Relaxed point defects in SiLa4O2 (R-3m)

Each is one defect in a periodic cell, named by the atoms that it adds and removes. Nearby atoms may have rearranged, and its site needn't be the most stable one. Unless it was free, the lattice is the bulk crystal's, which may come from another functional.

One O vacancy (La28O13Si7, net moment 7 μB), relaxed in r2SCAN:
48
Lattice="7.6278 6.6058 0 -9.5347 3.3029 0 0 -2.2019 13.4276" pbc="T T T"
Si -6.285 3.006 0.005
Si 3.267 6.287 0.006
La 1.069 5.072 2.095
La -0.829 8.312 2.1
La -4.618 1.742 2.211
La -0.801 1.724 2.155
La 4.927 5.036 2.191
La -6.538 5.082 2.174
La -2.681 5.059 2.154
O -2.725 0.622 3.606
O 1.179 0.701 3.638
O -4.616 3.957 3.609
O 2.978 4.003 3.56
O -0.748 3.901 3.658
O -2.682 7.215 3.677
O 1.178 7.292 3.653
La -0.783 -0.466 4.922
La -6.513 2.858 4.958
La -2.684 2.851 4.963
La 1.113 2.876 4.976
La -4.584 6.139 4.96
La 3.027 6.141 4.998
La -0.782 6.155 4.956
La -0.928 1.725 8.348
La 3.027 1.772 8.333
La -0.856 8.166 8.338
La -4.657 1.714 8.391
La -2.768 4.987 8.373
La 1.029 4.991 8.391
La 4.879 4.996 8.377
O -4.629 3.945 9.729
O 2.901 3.996 9.658
O 1.041 7.185 9.701
O -2.726 0.581 9.754
O -0.917 3.857 9.838
O -2.778 7.112 9.788
La -6.52 2.787 11.146
La 2.999 6.133 11.138
La -0.916 -0.589 11.234
La -2.766 2.792 11.213
La 4.832 2.799 11.161
La 1.077 2.876 11.265
La -0.849 6.099 11.266
Si -3.071 4.892 13.346
Si 1.175 0.685 13.386
Si -0.994 1.6 13.35
Si -8.495 1.65 13.36
Si 1.124 5.056 13.359
